Relaxed structures from a DFT study of Ni substituting for Al at the asymmetric 52.2° grain boundary (3 -4 0)/(2 -11 10) (Σ75) in CsCl-type NiAl

They can include metastable forms and reference structures, such as a clean host or a free molecule. Learned potentials proposed many of the starting structures, and made any amorphous part.

A form of the boundary (Al145Ni161), relaxed in r2SCAN:
306
Lattice="8.5913 0 0.0017 -2.8638 14.3188 0.0086 1.6373 -5.9993 29.5242" pbc="T T T"
Al 0 0 0
Al 2.852 14.314 0.007
Ni 1.428 12.318 0.225
Ni -1.416 12.326 0.252
Ni 4.286 12.319 0.277
Al 0.025 10.327 0.676
Al 2.849 10.321 0.66
Al 5.716 10.329 0.673
Ni 1.405 8.298 0.929
Ni 4.295 8.319 0.926
Ni -1.427 8.33 0.961
Al -0.027 6.282 1.069
Al 2.856 6.291 1.088
Al 5.732 6.3 1.089
Ni 1.445 4.281 1.334
Ni 7.133 4.266 1.271
Ni 4.294 4.294 1.357
Al 0.009 2.283 1.724
Al 2.879 2.298 1.746
Al 5.734 2.283 1.775
Ni 1.463 0.303 1.999
Ni 4.314 0.297 2.039
Ni 7.168 0.284 2.028
Al 0.017 12.601 2.249
Al 2.862 12.59 2.272
Al 5.773 12.592 2.258
Ni -1.402 10.606 2.711
Ni 4.248 10.6 2.724
Ni 1.438 10.593 2.758
Al 2.817 8.593 2.878
Al 5.718 8.625 2.933
Al -0.02 8.611 2.959
Ni 1.367 6.567 3.061
Ni 4.278 6.591 3.078
Ni 7.139 6.606 3.084
Al -0.066 4.547 3.241
Al 5.718 4.572 3.31
Al 2.873 4.543 3.372
Ni 7.199 2.532 3.808
Ni 1.435 2.59 3.765
Ni 4.344 2.601 3.846
Al 0.046 0.57 4.017
Al 2.93 0.644 4.042
Al 5.775 0.512 4.108
Ni -1.345 12.894 4.24
Ni 1.395 12.863 4.169
Ni 4.406 12.858 4.154
Al 5.707 10.837 4.684
Ni 4.168 8.822 4.847
Al -0.001 10.92 4.801
Ni 1.407 8.864 4.937
Al 2.823 10.913 4.912
Al 2.756 6.835 5.026
Ni -1.435 8.943 5.027
Ni 1.291 4.87 5.106
Al -0.097 6.87 5.14
Al 5.701 6.928 5.083
Ni 7.115 4.846 5.169
Ni 4.334 4.86 5.309
Ni 2.835 2.862 5.916
Al 5.887 2.909 5.871
Ni 1.491 0.764 5.958
Al 0.157 2.901 5.954
Ni 2.95 13.07 6.049
Ni 7.297 0.829 6.064
Ni 4.442 1.049 6.061
Al 5.786 13.054 6.142
Al 3.133 -1.002 6.226
Ni -1.586 10.874 6.82
Ni 4.017 6.996 6.952
Ni 1.351 7.167 7.029
Al 5.269 9.105 6.972
Al 2.508 4.951 7.058
Ni -0.168 5.229 7.105
Ni 2.776 9.279 7.073
Al 0.251 9.365 7.094
Al 5.782 5.415 7.184
Ni 7.171 7.558 7.17
Ni 1.229 11.586 7.476
Al 3.709 11.399 7.567
Ni 1.612 -1.416 7.972
Al 5.288 -0.176 7.985
Ni 7.555 -0.803 8.074
Ni 2.992 0.67 8.104
Al 0.565 1.002 8.138
Al 4.404 2.65 8.173
Ni 6.765 1.764 8.322
Ni 2.051 3.049 8.5
Al -0.226 3.6 8.739
Ni 3.846 5.097 8.904
Ni 6.122 4.183 9.032
Al 2.855 7.569 9.013
Ni 1.326 5.64 9.05
Al -1.012 6.24 9.111
Ni 5.32 7.086 9.067
Ni 0.439 8.197 9.228
Al 6.705 9.011 9.215
Ni 4.287 9.657 9.289
Ni -0.459 10.885 9.292
Al 1.886 10.233 9.357
Al 5.702 11.744 9.468
Al 3.507 -1.274 9.667
Ni 5.947 -1.91 9.759
Ni 1.18 -0.434 10.09
Al 7.398 0.11 10.182
Ni 4.981 0.739 10.165
Al 2.695 1.459 10.312
Ni 0.36 2.058 10.471
Al 6.55 2.609 10.639
Ni 4.207 3.376 10.64
Al 1.845 4.061 10.712
Ni -0.602 4.654 10.916
Al 5.56 5.451 10.922
Ni 3.184 6.108 11.028
Al 0.817 6.73 11.135
Ni 7.02 7.448 11.168
Al 4.651 8.113 11.203
Ni 2.275 8.725 11.24
Al -0.11 9.442 11.311
Ni 6.07 10.146 11.359
Al 3.696 10.757 11.511
Ni 1.308 11.444 11.533
Al 1.787 -2.236 11.661
Ni 8.001 -1.588 11.861
Al 5.58 -0.91 11.975
Ni 3.209 -0.255 12.024
Al 0.836 0.422 12.26
Ni 7.053 1.039 12.393
Al 4.652 1.738 12.416
Ni 2.289 2.437 12.518
Al -0.111 3.059 12.654
Ni 6.082 3.778 12.72
Al 3.691 4.46 12.798
Ni 1.272 5.088 12.896
Al 7.478 5.821 12.986
Ni 5.083 6.519 13.065
Al 2.693 7.164 13.151
Ni 0.279 7.875 13.21
Al 6.507 8.543 13.299
Ni 4.116 9.178 13.419
Al 1.755 9.834 13.454
Ni -0.611 10.518 13.525
Al 5.597 11.14 13.682
Ni 6.082 -2.539 13.792
Al 3.712 -1.865 13.86
Ni 1.357 -1.232 13.985
Al 7.545 -0.587 14.134
Ni 5.163 0.096 14.209
Al 2.779 0.775 14.286
Ni 0.393 1.425 14.423
Al 6.575 2.123 14.515
Ni 4.194 2.809 14.575
Al 1.794 3.475 14.683
Ni -0.61 4.169 14.764
Al 5.577 4.864 14.845
Ni 3.177 5.529 14.952
Al 0.796 6.216 15.012
Ni 6.977 6.914 15.105
Al 4.591 7.563 15.242
Ni 2.208 8.243 15.319
Al -0.174 8.925 15.394
Ni 6.013 9.571 15.543
Al 3.658 10.204 15.667
Ni 1.289 10.878 15.735
Al 1.774 -2.802 15.846
Ni 7.982 -2.18 16.003
Al 5.616 -1.496 16.073
Ni 3.255 -0.84 16.109
Al 0.864 -0.205 16.229
Ni 7.091 0.463 16.318
Al 4.678 1.175 16.377
Ni 2.287 1.819 16.463
Al -0.107 2.518 16.542
Ni 6.098 3.25 16.632
Al 3.679 3.879 16.729
Ni 1.289 4.56 16.808
Al 7.482 5.28 16.873
Ni 5.081 5.901 17.01
Al 2.718 6.6 17.111
Ni 0.318 7.299 17.135
Al 6.535 7.916 17.268
Ni 4.161 8.593 17.504
Al 1.79 9.248 17.553
Ni -0.631 9.927 17.667
Al 5.584 10.574 17.867
Ni 6.063 -3.105 17.994
Al 3.675 -2.419 18.016
Ni 1.301 -1.808 18.168
Al 7.48 -1.104 18.217
Ni 5.095 -0.387 18.287
Al 2.72 0.225 18.325
Ni 0.351 0.89 18.36
Al 6.553 1.608 18.393
Ni 4.187 2.23 18.5
Al 1.811 2.887 18.606
Ni 7.973 3.685 18.611
Al 5.525 4.277 18.816
Ni 3.164 4.963 18.888
Al 0.821 5.729 18.889
Ni 7.011 6.281 19.056
Al 4.676 6.88 19.216
Al -0.027 8.228 19.345
Ni 2.389 7.599 19.363
Ni 6.191 8.772 19.438
Ni 1.424 10.248 19.769
Al 3.864 9.612 19.861
Al 1.669 -3.406 20.06
Ni 7.83 -2.546 20.235
Al 5.484 -1.894 20.171
Ni 3.084 -1.319 20.239
Al 0.666 -0.673 20.312
Ni 6.931 0.141 20.3
Al 8.382 2.098 20.417
Al 4.516 0.769 20.515
Ni 2.051 1.253 20.46
Ni 6.045 2.699 20.478
Ni 1.249 4.156 20.495
Ni 3.524 3.241 20.624
Al 7.596 4.738 20.789
Ni 5.32 5.289 21.027
Ni 0.606 6.574 21.206
Al 2.966 5.689 21.355
Al 6.806 7.337 21.39
Ni 4.378 7.668 21.424
Al 2.083 8.515 21.543
Ni -0.185 9.142 21.454
Ni 5.759 9.754 21.556
Al 3.662 -3.061 21.96
Ni 6.142 -3.248 22.052
Al 1.589 2.923 22.344
Al 7.12 -1.027 22.433
Ni 0.2 0.781 22.358
Ni 7.539 3.109 22.423
Ni 4.595 -0.94 22.455
Ni 6.02 1.171 22.498
Al 4.862 3.388 22.47
Al 2.102 -0.766 22.556
Ni 3.354 1.343 22.575
Ni 8.957 -2.536 22.707
Al 4.237 9.34 23.301
Al 1.585 -4.715 23.386
Ni 4.42 -4.732 23.478
Ni 2.929 7.29 23.466
Ni 0.074 7.509 23.464
Al 7.214 5.438 23.574
Ni 4.536 5.477 23.611
Ni 5.88 7.574 23.57
Al 1.484 5.429 23.656
Ni 3.036 3.479 24.219
Al 1.67 1.411 24.445
Al 7.468 1.468 24.388
Ni 0.255 3.493 24.359
Ni 6.08 3.469 24.421
Ni 8.806 -0.605 24.501
Al 4.614 1.504 24.502
Al 4.548 -2.574 24.615
Ni 5.964 -0.526 24.591
Al 7.371 -2.582 24.727
Ni 3.203 -0.484 24.681
Al 1.663 -2.499 24.844
Ni 8.716 -4.556 25.288
Ni 2.964 -4.519 25.374
Ni 5.975 -4.524 25.358
Al 1.595 7.827 25.419
Al 4.44 7.695 25.486
Al 7.325 7.768 25.511
Ni 3.026 5.737 25.682
Ni 0.171 5.807 25.72
Ni 5.936 5.748 25.762
Al 1.653 3.767 26.217
Al 4.498 3.795 26.155
Al 7.437 3.792 26.287
Ni 0.231 1.732 26.444
Ni 3.093 1.747 26.45
Ni 6.003 1.772 26.467
Al 1.652 -0.286 26.595
Al 7.39 -0.273 26.568
Al 4.554 -0.254 26.65
Ni 3.122 -2.262 26.804
Ni 5.933 -2.254 26.77
Ni 8.773 -2.268 26.817
Al 1.598 -4.253 27.27
Al 4.508 -4.251 27.255
Al 7.353 -4.263 27.279
Ni 3.057 8.042 27.489
Ni 5.907 8.035 27.529
Ni 0.203 8.055 27.5
Al 4.492 6.04 27.782
Al 1.637 6.056 27.753
Al 7.361 6.056 27.804
Ni 3.076 4.044 28.17
Ni 5.925 4.057 28.194
Ni 0.237 4.073 28.257
Al 1.639 2.038 28.439
Al 4.515 2.048 28.44
Al 7.398 2.056 28.459
Ni 3.075 0.02 28.602
Ni 5.965 0.04 28.599
Ni 8.797 0.009 28.567
Al 1.654 -1.991 28.855
Al 4.522 -1.983 28.868
Al 7.346 -1.989 28.852
Ni 3.084 -3.98 29.251
Ni 5.942 -3.98 29.303
Ni 8.787 -3.988 29.276
Al 4.518 -5.975 29.521

A form of the boundary (Al147Ni163), relaxed in r2SCAN:
310
Lattice="8.5913 0 -0.0056 -2.8638 14.3188 0.0141 1.529 -5.6723 29.8622" pbc="T T T"
Al 0 0 0
Al 2.867 0.003 0.007
Ni -1.421 12.317 0.19
Ni 1.436 12.31 0.178
Ni 4.301 12.316 0.192
Al 2.879 10.31 0.548
Al 0.014 10.312 0.566
Al 5.72 10.313 0.554
Ni -1.433 8.297 0.906
Ni 1.424 8.303 0.889
Ni 4.301 8.301 0.885
Al -0.017 6.296 1.119
Al 2.853 6.302 1.127
Al 5.722 6.301 1.128
Ni 1.428 4.292 1.429
Ni 4.292 4.302 1.442
Ni 7.137 4.283 1.398
Al -0.004 2.296 1.797
Al 2.87 2.302 1.812
Al 5.725 2.296 1.823
Ni 1.443 0.31 2.049
Ni 4.323 0.294 2.046
Ni 7.156 0.303 2.046
Al 0.009 12.609 2.206
Al 2.886 12.597 2.2
Al 5.761 12.608 2.215
Ni -1.462 10.589 2.525
Ni 1.485 10.597 2.531
Ni 4.313 10.591 2.583
Al -0.017 8.605 2.904
Al 2.833 8.606 2.86
Al 5.732 8.609 2.903
Ni 1.377 6.598 3.12
Ni 4.272 6.617 3.13
Ni 7.14 6.597 3.127
Al -0.053 4.575 3.364
Al 2.863 4.586 3.41
Al 5.695 4.6 3.407
Ni 1.418 2.594 3.858
Ni 4.327 2.625 3.903
Ni 7.162 2.586 3.862
Al 0.005 0.612 4.075
Al 2.925 0.627 4.052
Ni 1.451 12.862 4.135
Ni 4.374 12.9 4.122
Al 5.759 0.554 4.154
Ni -1.389 12.948 4.235
Al 0.014 10.892 4.382
Al 2.998 10.935 4.608
Al 5.749 10.886 4.601
Ni 4.222 8.85 4.836
Ni 1.408 8.928 4.931
Ni -1.44 8.987 5.023
Al 2.743 6.919 5.099
Al 5.71 6.962 5.137
Ni 1.369 4.855 5.222
Al -0.079 6.908 5.178
Ni 7.088 4.908 5.273
Ni 4.244 4.916 5.406
Al 2.831 2.85 5.95
Al 5.839 2.965 5.939
Ni 1.452 0.819 6.024
Al 0.008 2.961 6.013
Ni 4.433 1.094 6.139
Ni 2.922 13.153 6.108
Al 3.125 -0.975 6.218
Ni 7.246 0.896 6.176
Ni 1.43 11.14 6.21
Al 5.651 13.07 6.181
Ni -1.136 11.36 6.326
Ni 4.023 7.058 7.033
Al 5.286 9.109 6.983
Ni 1.272 7.329 7.125
Ni 2.781 9.27 7.082
Al 2.46 5.197 7.221
Ni -0.135 5.302 7.187
Ni 7.166 7.551 7.201
Al 0.059 9.475 7.163
Al 5.746 5.45 7.282
Al 3.456 11.496 7.707
Ni 5.827 11.139 7.926
Ni 1.512 -1.22 8.038
Al 5.302 -0.039 8.132
Ni 7.548 -0.764 8.219
Ni 2.983 0.74 8.204
Al 0.527 1.112 8.239
Ni 1.029 12.254 8.164
Al 4.435 2.716 8.433
Ni 6.773 1.876 8.478
Ni 2.039 3.171 8.533
Al -0.253 3.728 8.86
Ni 3.819 5.199 9.041
Al 2.811 7.705 9.093
Ni 6.093 4.32 9.193
Ni 1.279 5.774 9.191
Al -1.054 6.354 9.208
Ni 5.289 7.209 9.162
Ni 0.347 8.339 9.319
Al 6.615 9.201 9.334
Ni 4.16 9.82 9.431
Al 1.706 10.38 9.479
Ni -0.712 11.256 9.663
Ni 5.81 -1.755 9.962
Al 5.439 12.007 9.961
Al 3.435 -0.955 10.085
Ni 1.108 -0.306 10.239
Al 7.315 0.259 10.334
Ni 4.943 0.959 10.342
Al 2.631 1.629 10.437
Ni 0.305 2.19 10.595
Al 6.513 2.772 10.808
Ni 4.158 3.541 10.827
Al 1.797 4.196 10.831
Ni -0.641 4.807 11.046
Al 5.513 5.606 11.057
Ni 3.127 6.25 11.143
Al 0.763 6.887 11.254
Ni 6.968 7.605 11.266
Al 4.593 8.256 11.312
Ni 2.221 8.877 11.326
Al -0.185 9.593 11.454
Ni 6.001 10.277 11.591
Al 3.585 10.907 11.703
Ni 1.2 11.595 11.75
Al 1.676 -2.041 11.933
Ni 7.856 -1.387 12.14
Al 5.473 -0.727 12.178
Ni 3.112 -0.023 12.284
Al 0.741 0.6 12.426
Ni 6.964 1.21 12.575
Al 4.583 1.929 12.606
Ni 2.213 2.602 12.667
Al -0.177 3.223 12.807
Ni 6.032 3.948 12.888
Al 3.629 4.622 12.955
Ni 1.214 5.243 13.028
Al 7.426 5.978 13.122
Ni 5.035 6.663 13.193
Al 2.646 7.316 13.272
Ni 0.239 8.011 13.344
Al 6.463 8.673 13.443
Ni 4.081 9.325 13.553
Al 1.702 9.979 13.602
Ni -0.672 10.665 13.697
Al 5.521 11.303 13.877
Ni 5.991 -2.367 13.989
Al 3.62 -1.688 14.061
Ni 1.25 -1.035 14.191
Al 7.441 -0.388 14.35
Ni 5.056 0.292 14.41
Al 2.683 0.975 14.499
Ni 0.302 1.619 14.602
Al 6.493 2.305 14.707
Ni 4.121 2.99 14.769
Al 1.722 3.644 14.849
Ni 7.914 4.336 14.928
Al 5.516 5.028 15.019
Ni 3.116 5.682 15.099
Al 0.744 6.367 15.161
Ni 6.935 7.054 15.266
Al 4.555 7.697 15.369
Ni 2.181 8.38 15.458
Al -0.204 9.06 15.518
Ni 5.987 9.707 15.677
Al 3.617 10.36 15.807
Ni 1.246 11.039 15.879
Al 1.716 -2.631 15.991
Ni 7.909 -1.992 16.171
Al 5.535 -1.307 16.266
Ni 3.156 -0.653 16.315
Al 0.774 0 16.425
Ni 6.998 0.661 16.524
Al 4.591 1.356 16.596
Ni 2.202 2.009 16.675
Al -0.189 2.694 16.746
Ni 6.023 3.429 16.84
Al 3.608 4.05 16.913
Ni 1.205 4.724 16.98
Al 7.414 5.449 17.061
Ni 5.024 6.07 17.201
Al 2.654 6.743 17.262
Ni 0.273 7.462 17.293
Al 6.496 8.073 17.442
Ni 4.125 8.695 17.584
Al 1.764 9.399 17.69
Ni -0.619 10.059 17.728
Al 5.561 10.713 17.935
Ni 6.037 -2.923 18.118
Al 3.652 -2.235 18.165
Ni 1.236 -1.605 18.277
Al 7.422 -0.921 18.414
Ni 5.017 -0.205 18.542
Al 2.644 0.416 18.556
Ni 0.269 1.067 18.602
Al 6.474 1.785 18.614
Ni 4.11 2.422 18.725
Al 1.724 3.066 18.811
Ni 7.878 3.866 18.822
Al 5.44 4.476 19.037
Ni 3.079 5.132 19.041
Al 0.724 5.9 19.06
Ni 6.932 6.482 19.273
Al 4.606 7.043 19.431
Ni 2.294 7.713 19.526
Al -0.078 8.413 19.535
Ni 6.129 8.978 19.629
Al 3.802 9.628 19.783
Al 1.798 -3.335 19.907
Ni 1.427 10.427 19.906
Ni 7.949 -2.584 20.205
Al 5.531 -1.708 20.389
Ni 3.078 -1.148 20.437
Al 0.622 -0.529 20.534
Ni 6.89 0.333 20.549
Ni 1.948 1.463 20.706
Al 8.291 2.318 20.66
Ni 5.958 2.898 20.677
Ni 1.144 4.352 20.675
Al 4.426 0.968 20.775
Ni 3.418 3.473 20.827
Al 7.49 4.944 21.008
Ni 5.198 5.501 21.335
Al 2.802 5.957 21.435
Ni 0.464 6.796 21.39
Al 6.711 7.56 21.629
Ni -0.311 9.437 21.649
Ni 6.208 -3.582 21.704
Ni 4.254 7.932 21.664
Al 1.935 8.711 21.736
Ni 5.725 9.892 21.83
Ni 1.41 -2.467 21.942
Al 3.781 -2.824 22.161
Al 1.491 3.222 22.586
Al 4.777 3.475 22.647
Al 7.178 -0.803 22.705
Ni 8.662 1.121 22.661
Ni 5.965 1.343 22.743
Ni 7.372 3.37 22.681
Ni 4.456 -0.597 22.786
Ni 3.214 1.614 22.835
Al 1.951 -0.437 22.885
Ni 8.373 -2.688 23.542
Al 1.586 -4.398 23.687
Ni 5.808 -2.468 23.658
Ni 2.804 7.578 23.729
Ni -0.009 7.776 23.692
Al 4.112 9.647 23.65
Ni 4.315 -4.481 23.76
Ni 5.785 7.853 23.844
Al 1.398 5.707 23.929
Al 7.229 5.711 23.855
Al 4.406 5.822 23.918
Ni 2.993 3.756 24.462
Ni 0.15 3.764 24.595
Ni 5.868 3.817 24.646
Al 1.528 1.71 24.731
Al 7.316 1.764 24.69
Ni 8.677 -0.315 24.845
Al 4.494 1.753 24.769
Ni 5.829 -0.256 24.937
Ni 3.015 -0.178 25.032
Al 4.239 -2.262 25.26
Al 1.488 -2.214 25.267
Al 7.223 -2.22 25.486
Ni 8.626 -4.276 25.633
Ni 2.863 -4.228 25.746
Ni 5.786 -4.19 25.733
Al 1.479 8.118 25.714
Al 4.312 8.045 25.816
Al 7.232 8.06 25.793
Ni 2.91 6.047 25.965
Ni 0.075 6.086 26.006
Ni 5.819 6.078 26.01
Al 1.542 4.072 26.461
Al 4.374 4.086 26.458
Al 7.29 4.097 26.504
Ni 0.097 2.076 26.741
Ni 2.965 2.055 26.738
Ni 5.86 2.074 26.748
Al 1.505 0.063 26.965
Al 4.404 0.067 27.008
Al 7.254 0.067 26.964
Ni 2.924 -1.919 27.285
Ni 5.752 -1.925 27.337
Ni 8.7 -1.917 27.343
Al 1.476 -3.936 27.653
Al 4.351 -3.925 27.668
Al 7.228 -3.937 27.662
Ni 0.081 8.369 27.822
Ni 2.914 8.378 27.822
Ni 5.794 8.363 27.819
Al 1.512 6.376 28.045
Al 4.367 6.37 28.056
Al 7.241 6.376 28.071
Ni 2.945 4.37 28.426
Ni 5.809 4.38 28.439
Ni 0.1 4.389 28.471
Al 1.515 2.371 28.74
Al 4.384 2.37 28.741
Al 7.254 2.376 28.749
Ni 2.936 0.371 28.983
Ni 5.813 0.369 28.979
Ni 8.67 0.375 28.962
Al 1.517 -1.641 29.314
Al 4.358 -1.638 29.32
Al 7.223 -1.64 29.302
Ni 2.936 -3.644 29.676
Ni 5.801 -3.638 29.69
Ni 8.658 -3.645 29.678
Al 7.234 -5.649 29.847

A form of the boundary (Al145Ni161), relaxed in r2SCAN:
306
Lattice="8.5913 0 -0.0019 -2.8638 14.3188 0.014 1.8433 -5.9304 29.5183" pbc="T T T"
Al 0 0 0
Al 2.871 0.007 0.007
Ni -1.418 12.325 0.246
Ni 1.434 12.315 0.212
Ni 4.292 12.308 0.254
Al 2.849 10.318 0.65
Al 0.022 10.326 0.665
Al 5.726 10.325 0.667
Ni 1.407 8.305 0.923
Ni 4.294 8.32 0.933
Ni -1.421 8.322 0.958
Al -0.022 6.282 1.07
Al 2.852 6.291 1.086
Al 5.728 6.299 1.097
Ni 1.432 4.279 1.332
Ni 7.136 4.269 1.297
Ni 4.296 4.291 1.368
Al -0.005 2.286 1.75
Al 2.875 2.299 1.776
Al 5.735 2.288 1.769
Ni 1.451 0.307 2.004
Ni 4.325 0.293 2.02
Ni 7.166 0.276 2.008
Al 0.021 12.6 2.244
Al 2.866 12.583 2.248
Al 5.776 12.587 2.249
Ni -1.393 10.609 2.706
Ni 4.25 10.596 2.717
Ni 1.44 10.594 2.756
Al 2.815 8.594 2.881
Al 5.727 8.623 2.929
Al -0.016 8.612 2.958
Ni 1.373 6.565 3.067
Ni 4.267 6.595 3.083
Ni 7.149 6.599 3.079
Al -0.045 4.545 3.269
Al 2.85 4.551 3.344
Al 5.702 4.576 3.343
Ni 1.411 2.563 3.84
Ni 7.144 2.56 3.822
Ni 4.383 2.61 3.878
Al 0.018 0.571 4.009
Al 2.941 0.612 4.005
Al 5.795 0.519 4.069
Ni 4.391 12.849 4.13
Ni -1.343 12.892 4.241
Ni 1.424 12.863 4.159
Al 5.711 10.842 4.67
Ni 4.184 8.822 4.841
Al 0.014 10.936 4.805
Ni 1.403 8.871 4.942
Al 2.832 10.905 4.919
Al 2.749 6.852 5.043
Ni -1.426 8.963 5.027
Ni 7.133 4.901 5.144
Al -0.079 6.867 5.137
Al 5.712 6.931 5.076
Ni 1.34 4.802 5.181
Ni 4.227 4.872 5.304
Ni 1.476 0.771 5.934
Al 2.878 2.784 5.916
Ni 4.525 1.042 5.986
Al -0.114 2.903 5.963
Ni 2.97 13.061 6.046
Ni 7.257 0.797 6.056
Ni 5.896 3.009 6.051
Al 5.772 13.057 6.117
Al 3.193 -0.961 6.223
Ni -1.576 10.937 6.798
Ni 4.084 7.037 6.94
Ni 1.325 7.212 7.046
Al 5.297 9.153 6.963
Al 2.528 5.122 7.137
Ni -0.192 5.235 7.113
Al 5.752 5.326 7.137
Ni 7.137 7.535 7.138
Ni 2.792 9.299 7.072
Al 0.218 9.374 7.094
Ni 1.255 11.549 7.39
Al 3.75 11.43 7.575
Ni 1.667 -1.351 7.937
Al 5.424 -0.076 7.955
Ni 3.109 0.754 8.046
Ni 7.658 -0.781 8.088
Al 0.71 1.034 8.164
Al 4.646 2.658 8.18
Ni 7.001 1.814 8.346
Ni 2.263 3.123 8.528
Al -0.039 3.647 8.759
Ni 3.942 5.104 8.929
Ni 6.287 4.23 9.016
Al 2.909 7.597 9.002
Ni 1.37 5.675 9.091
Al -0.949 6.298 9.104
Ni 5.368 7.1 9.071
Ni 0.5 8.248 9.24
Al 6.753 9.034 9.208
Ni 4.333 9.687 9.284
Al 1.937 10.287 9.343
Ni -0.414 10.927 9.269
Al 5.77 11.767 9.464
Al 3.596 -1.237 9.607
Ni 6.026 -1.853 9.758
Ni 1.276 -0.431 10.096
Ni 5.084 0.765 10.15
Al 7.502 0.144 10.191
Al 2.794 1.467 10.298
Ni 0.459 2.083 10.471
Al 6.651 2.647 10.639
Ni 4.312 3.383 10.62
Al 1.954 4.101 10.737
Ni -0.499 4.703 10.918
Al 5.649 5.473 10.915
Ni 3.273 6.163 11.03
Al 0.9 6.785 11.147
Ni 7.097 7.488 11.169
Al 4.73 8.152 11.2
Ni 2.356 8.78 11.23
Al -0.035 9.488 11.306
Ni 6.145 10.182 11.357
Al 3.776 10.802 11.504
Ni 1.391 11.491 11.519
Al 1.877 -2.207 11.658
Ni 8.093 -1.556 11.871
Al 5.677 -0.872 11.976
Ni 3.306 -0.23 12.013
Al 0.936 0.453 12.256
Ni 7.154 1.075 12.401
Al 4.753 1.769 12.412
Ni 2.391 2.463 12.508
Al -0.009 3.098 12.653
Ni 6.189 3.817 12.721
Al 3.794 4.493 12.791
Ni 1.373 5.134 12.901
Al 7.571 5.862 12.986
Ni 5.178 6.558 13.062
Al 2.787 7.21 13.149
Ni 0.37 7.922 13.213
Al 6.596 8.584 13.298
Ni 4.208 9.222 13.419
Al 1.848 9.877 13.446
Ni -0.516 10.556 13.524
Al 5.691 11.176 13.683
Ni 6.178 -2.502 13.797
Al 3.809 -1.827 13.855
Ni 1.453 -1.198 13.98
Al 7.644 -0.552 14.134
Ni 5.264 0.132 14.209
Al 2.88 0.81 14.282
Ni 0.495 1.459 14.419
Al 6.675 2.159 14.514
Ni 4.294 2.848 14.577
Al 1.895 3.51 14.677
Ni -0.513 4.208 14.762
Al 5.67 4.906 14.847
Ni 3.271 5.568 14.947
Al 0.89 6.257 15.011
Ni 7.07 6.957 15.105
Al 4.684 7.606 15.242
Ni 2.301 8.284 15.315
Al -0.079 8.968 15.39
Ni 6.112 9.614 15.544
Al 3.756 10.243 15.669
Ni 1.386 10.918 15.727
Al 1.873 -2.76 15.842
Ni 8.08 -2.14 16
Al 5.717 -1.461 16.078
Ni 3.357 -0.806 16.105
Al 0.969 -0.168 16.227
Ni 7.194 0.494 16.311
Al 4.777 1.206 16.376
Ni 2.386 1.858 16.463
Al -0.006 2.554 16.538
Ni 6.192 3.281 16.623
Al 3.771 3.922 16.733
Ni 1.376 4.599 16.803
Al 7.574 5.318 16.871
Ni 5.173 5.953 17.016
Al 2.811 6.646 17.113
Ni 0.41 7.341 17.123
Al 6.628 7.963 17.268
Ni 4.259 8.646 17.511
Al 1.887 9.288 17.548
Ni -0.529 9.972 17.653
Al 5.688 10.623 17.867
Ni 6.173 -3.075 18.005
Al 3.789 -2.386 18.021
Ni 1.419 -1.766 18.167
Al 7.599 -1.072 18.218
Ni 5.208 -0.364 18.294
Al 2.834 0.264 18.324
Ni 0.467 0.928 18.355
Al 6.665 1.631 18.378
Ni 4.291 2.253 18.494
Al 1.915 2.943 18.609
Ni 8.064 3.713 18.607
Al 5.611 4.315 18.787
Ni 3.252 5.033 18.904
Al 0.913 5.769 18.885
Ni 7.105 6.333 19.053
Al 4.77 6.949 19.226
Al 0.063 8.272 19.333
Ni 2.481 7.651 19.375
Ni 6.288 8.847 19.428
Ni 1.538 10.269 19.766
Al 3.968 9.653 19.917
Al 1.795 -3.351 20.06
Al 5.627 -1.871 20.181
Ni 3.231 -1.271 20.24
Ni 7.978 -2.511 20.255
Al 0.811 -0.618 20.317
Ni 7.065 0.168 20.284
Al 8.513 2.118 20.421
Ni 6.194 2.741 20.434
Al 4.656 0.819 20.522
Ni 2.197 1.316 20.454
Ni 1.277 4.186 20.508
Ni 3.622 3.312 20.595
Al 7.603 4.769 20.765
Ni 5.301 5.293 20.996
Ni 0.563 6.602 21.178
Al 2.919 5.758 21.344
Al 6.854 7.382 21.361
Ni -0.094 9.197 21.436
Ni 4.455 7.662 21.478
Al 2.14 8.492 21.57
Ni 5.898 9.767 21.587
Al 3.814 -3.014 21.95
Ni 6.309 -3.133 22.135
Al 7.346 -0.958 22.43
Ni 0.428 0.881 22.387
Al 1.812 3.09 22.388
Ni 7.756 3.181 22.412
Al 5.036 3.294 22.387
Ni 4.772 -0.883 22.453
Ni 6.24 1.204 22.478
Al 2.268 -0.737 22.561
Ni 3.481 1.379 22.585
Ni 9.14 -2.521 22.726
Al 4.371 9.377 23.301
Al 1.792 -4.641 23.407
Ni 4.594 -4.645 23.479
Ni 1.669 5.407 23.473
Ni 3.04 7.374 23.539
Ni 0.307 7.619 23.468
Al 7.678 5.513 23.561
Al 4.686 5.632 23.608
Ni 6.089 7.645 23.59
Ni 3.337 3.544 24.22
Ni 6.224 3.614 24.344
Al 1.852 1.485 24.449
Al 7.643 1.549 24.387
Ni 0.431 3.515 24.38
Ni 8.991 -0.547 24.497
Al 4.815 1.564 24.482
Al 4.733 -2.489 24.605
Ni 6.162 -0.455 24.582
Al 7.55 -2.52 24.72
Ni 3.381 -0.406 24.683
Al 1.854 -2.426 24.855
Ni 8.907 -4.476 25.283
Ni 3.173 -4.433 25.394
Ni 6.141 -4.447 25.366
Al 4.624 7.804 25.519
Al 7.546 7.845 25.515
Al 1.769 7.896 25.455
Ni 3.182 5.806 25.646
Ni 0.421 5.856 25.702
Ni 6.153 5.853 25.684
Al 1.862 3.84 26.181
Al 4.715 3.865 26.181
Al 7.609 3.871 26.255
Ni 0.415 1.817 26.445
Ni 3.297 1.821 26.442
Ni 6.192 1.851 26.457
Al 1.837 -0.207 26.595
Al 4.75 -0.178 26.643
Al 7.581 -0.196 26.566
Ni 3.315 -2.18 26.808
Ni 6.124 -2.178 26.768
Ni 8.957 -2.193 26.818
Al 1.789 -4.171 27.275
Al 4.699 -4.167 27.276
Al 7.544 -4.184 27.28
Ni 0.399 8.14 27.517
Ni 3.239 8.123 27.504
Ni 6.113 8.109 27.52
Al 4.689 6.117 27.748
Al 1.83 6.128 27.755
Al 7.569 6.13 27.775
Ni 0.429 4.147 28.228
Ni 3.269 4.125 28.156
Ni 6.133 4.136 28.192
Al 1.837 2.117 28.428
Al 4.712 2.125 28.438
Al 7.586 2.134 28.454
Ni 3.27 0.096 28.591
Ni 6.157 0.111 28.601
Ni 8.986 0.094 28.567
Al 1.838 -1.909 28.857
Al 4.715 -1.902 28.875
Al 7.542 -1.91 28.859
Ni 3.273 -3.892 29.27
Ni 6.131 -3.899 29.313
Ni 8.983 -3.909 29.279
Al 7.557 -5.91 29.504
